Relaxed structures from a DFT study of B on Ta's site in Ta2O5 (C2/c)

They can include metastable forms and reference structures, such as a clean host or a free molecule. Learned potentials proposed many of the starting structures, and made any amorphous part.

A periodic cell (BO50Ta19, charge -2), relaxed in DD-RSH-CAM:
70
Lattice="6.4114 -7.3006 0.0282 -7.7548 -2.4335 5.341 -5.068 -7.3006 -5.3974" pbc="T T T"
O 1.086 -13.66 -4.068
Ta -0.795 -13.398 -4.145
B 1.986 -12.631 -4.122
Ta -3.633 -10.979 -3.92
O -1.748 -14.942 -3.375
O -1.786 -10.108 -3.378
O 2.116 -11.88 -2.945
O -4.255 -9.5 -2.81
O -7.213 -9.995 -2.656
O -0.845 -12.442 -2.587
O -0.779 -7.617 -2.587
O -3.317 -11.889 -1.997
O 3.144 -9.444 -2.005
O -3.249 -7.021 -1.819
Ta -7.851 -8.545 -1.472
Ta -1.529 -6.148 -1.547
O -6.058 -12.738 -1.386
Ta -1.455 -10.972 -1.436
O 0.359 -10.342 -1.379
O -6.078 -7.853 -1.419
Ta 2.139 -11.001 -1.306
Ta -4.289 -8.488 -1.272
O 0.34 -5.488 -1.295
Ta -4.312 -13.456 -1.159
Ta 2.087 -6.068 -1.224
O -8.807 -11.881 -0.785
O -2.446 -9.431 -0.681
O -2.472 -4.534 -0.709
O -2.479 -14.327 -0.634
O 3.983 -6.967 -0.636
O -4.916 -5.152 -0.175
O -4.93 -9.977 -0.109
O 1.501 -7.564 -0.055
O 1.469 -2.767 -0.11
O -5.106 -14.741 0.098
O -7.946 -14.294 0.065
O -1.416 -11.922 0.085
O -7.794 -9.502 0.059
O -1.433 -7.037 0.135
O -1.474 -2.171 0.08
O -10.197 -10.261 0.501
O -3.977 -2.79 0.611
O -3.901 -12.48 0.68
O -3.954 -7.658 0.691
O 2.46 -5.22 0.7
Ta -8.572 -10.988 1.173
Ta -2.109 -8.478 1.198
Ta -2.119 -3.664 1.186
O -6.713 -11.64 1.262
O -0.323 -9.205 1.325
O -6.715 -6.747 1.294
Ta -8.519 -6.115 1.251
O -0.346 -4.32 1.334
Ta -4.976 -10.953 1.422
Ta -4.968 -6.061 1.431
Ta 1.441 -8.568 1.461
O -3.121 -10.053 2.025
O -3.092 -5.215 1.961
O -9.308 -7.552 2.119
O -5.624 -9.524 2.596
O -5.558 -4.636 2.567
O 0.81 -7.134 2.686
O -2.111 -7.588 2.792
O -8.482 -5.057 2.751
O -4.622 -6.999 3.322
O -4.595 -2.135 3.327
Ta -2.766 -10.919 3.889
Ta -2.773 -6.091 3.89
O -0.992 -10.282 4.057
Ta -5.629 -3.64 4.188

A periodic cell (BO50Ta19, charge +4), relaxed in DD-RSH-CAM:
70
Lattice="6.4114 -7.3006 0.0282 -7.7548 -2.4335 5.341 -5.068 -7.3006 -5.3974" pbc="T T T"
Ta -0.482 -13.539 -4.134
Ta -3.527 -10.932 -4.092
O -5.225 -7.056 -3.961
B -3.983 -7.768 -3.648
O -1.803 -10.065 -3.402
O -1.764 -14.887 -3.327
O -4.224 -9.093 -3.032
O -0.716 -12.42 -2.651
O -1.035 -7.498 -2.608
O -7.196 -9.948 -2.546
O -3.462 -7.07 -2.313
O -3.305 -11.678 -2.077
O 3.087 -9.504 -2.066
Ta -1.311 -10.885 -1.613
Ta -7.894 -8.425 -1.49
O 0.448 -10.28 -1.444
Ta -1.402 -6.028 -1.443
O -6.058 -12.773 -1.262
O -6.108 -7.876 -1.286
O 0.337 -5.425 -1.336
Ta -4.193 -13.082 -1.245
Ta 2.161 -6.066 -1.165
Ta -4.399 -8.714 -1.067
Ta 2.182 -10.796 -0.844
O -2.515 -14.156 -0.698
O -8.906 -11.826 -0.684
O -2.488 -9.394 -0.735
O -2.518 -4.522 -0.73
O 3.978 -6.987 -0.597
O 1.391 -2.75 -0.258
O -5.051 -10.181 -0.193
O -4.938 -5.131 -0.169
O 1.473 -7.521 -0.058
O -1.415 -11.783 0.024
O -7.806 -14.453 0.065
O -8.078 -9.383 0.101
O -1.547 -7.017 0.055
O -1.538 -2.226 0.077
O -4.894 -14.767 0.498
O -3.936 -12.433 0.635
O -4.013 -7.67 0.561
O 2.456 -5.147 0.644
O -10.67 -10.241 0.72
O -4.01 -2.711 0.754
Ta -8.591 -10.873 1.139
Ta -8.411 -5.884 1.094
Ta -2.131 -8.542 1.217
O -0.346 -9.133 1.338
O -6.73 -6.714 1.287
Ta -2.012 -3.648 1.349
O -6.84 -11.562 1.362
Ta -4.96 -6.05 1.466
O -0.267 -4.263 1.463
Ta -5.06 -10.969 1.565
Ta 1.355 -8.332 1.585
O -11.017 -7.415 1.651
O -9.622 -7.432 1.924
O -3.176 -10.047 2.011
O -3.097 -5.163 2.009
O -5.615 -4.571 2.517
O -5.627 -9.468 2.581
O -2.165 -7.514 2.731
O 0.742 -6.962 2.703
O -8.508 -5.063 2.724
O -4.618 -6.963 3.315
O -4.664 -2.052 3.357
Ta -2.748 -10.955 3.903
Ta -2.772 -6.11 3.948
O -1.029 -10.241 4.013
Ta -5.664 -3.605 4.09

A periodic cell (BO50Ta19, charge +3, atomic moments summing to 0.9 μB), relaxed in r2SCAN:
70
Lattice="6.4114 -7.3006 0.0282 -7.7548 -2.4335 5.341 -5.068 -7.3006 -5.3974" pbc="T T T"
Ta -0.719 -13.393 -4.155
Ta -3.636 -10.927 -4.069
O -5.354 -6.645 -3.698
O -1.768 -14.935 -3.389
O -1.793 -10.031 -3.44
O -4.316 -9.451 -2.913
B -4.435 -6.088 -2.841
O 2.064 -12.024 -2.73
O -0.855 -12.366 -2.606
O -7.172 -10.017 -2.588
O -0.884 -7.619 -2.573
O -3.315 -11.725 -2.11
O -3.541 -6.845 -2.067
O 3.15 -9.421 -2.028
Ta -1.357 -10.809 -1.56
Ta -7.835 -8.505 -1.534
Ta -1.465 -6.122 -1.459
Ta -4.191 -13.176 -1.372
O 0.378 -10.151 -1.367
O 0.289 -5.399 -1.421
O -6.059 -12.761 -1.335
Ta -4.335 -8.622 -1.284
O -6.089 -7.822 -1.316
Ta 2.093 -6.055 -1.27
Ta 2.154 -10.902 -1.195
O -2.469 -9.342 -0.763
O -2.548 -14.263 -0.745
O -8.913 -11.775 -0.713
O 3.977 -6.964 -0.669
O -2.442 -4.526 -0.739
O -4.99 -10.109 -0.213
O -4.969 -5.131 -0.176
O 1.443 -2.568 -0.173
O 1.442 -7.541 -0.145
O -1.469 -11.817 0.047
O -7.837 -14.345 0.072
O -7.888 -9.469 0.087
O -1.472 -7.028 0.109
O -1.422 -2.165 0.128
O -4.02 -12.629 0.616
O -3.962 -7.691 0.633
O 2.454 -5.173 0.638
O -3.947 -2.772 0.643
O -10.339 -9.663 0.708
O -10.379 -8.383 0.812
Ta -8.455 -5.966 1.078
Ta -8.38 -10.999 1.173
Ta -2.108 -8.549 1.235
O -6.764 -6.818 1.238
Ta -2.1 -3.689 1.228
O -6.703 -11.745 1.348
O -0.332 -9.234 1.302
Ta -4.963 -6.169 1.346
O -0.324 -4.38 1.296
Ta -4.923 -10.97 1.431
Ta 1.432 -8.492 1.426
O -9.483 -7.776 1.752
O -3.12 -10.116 1.93
O -3.152 -5.204 1.975
O -5.721 -4.602 2.391
O -5.641 -9.492 2.502
O 0.749 -7.072 2.614
O -8.563 -5.175 2.736
O -2.145 -7.568 2.791
O -4.653 -6.939 3.323
O -4.621 -2.097 3.323
Ta -2.762 -10.947 3.931
Ta -2.793 -6.067 3.897
Ta -5.657 -3.654 3.901
O -1.009 -10.201 3.982
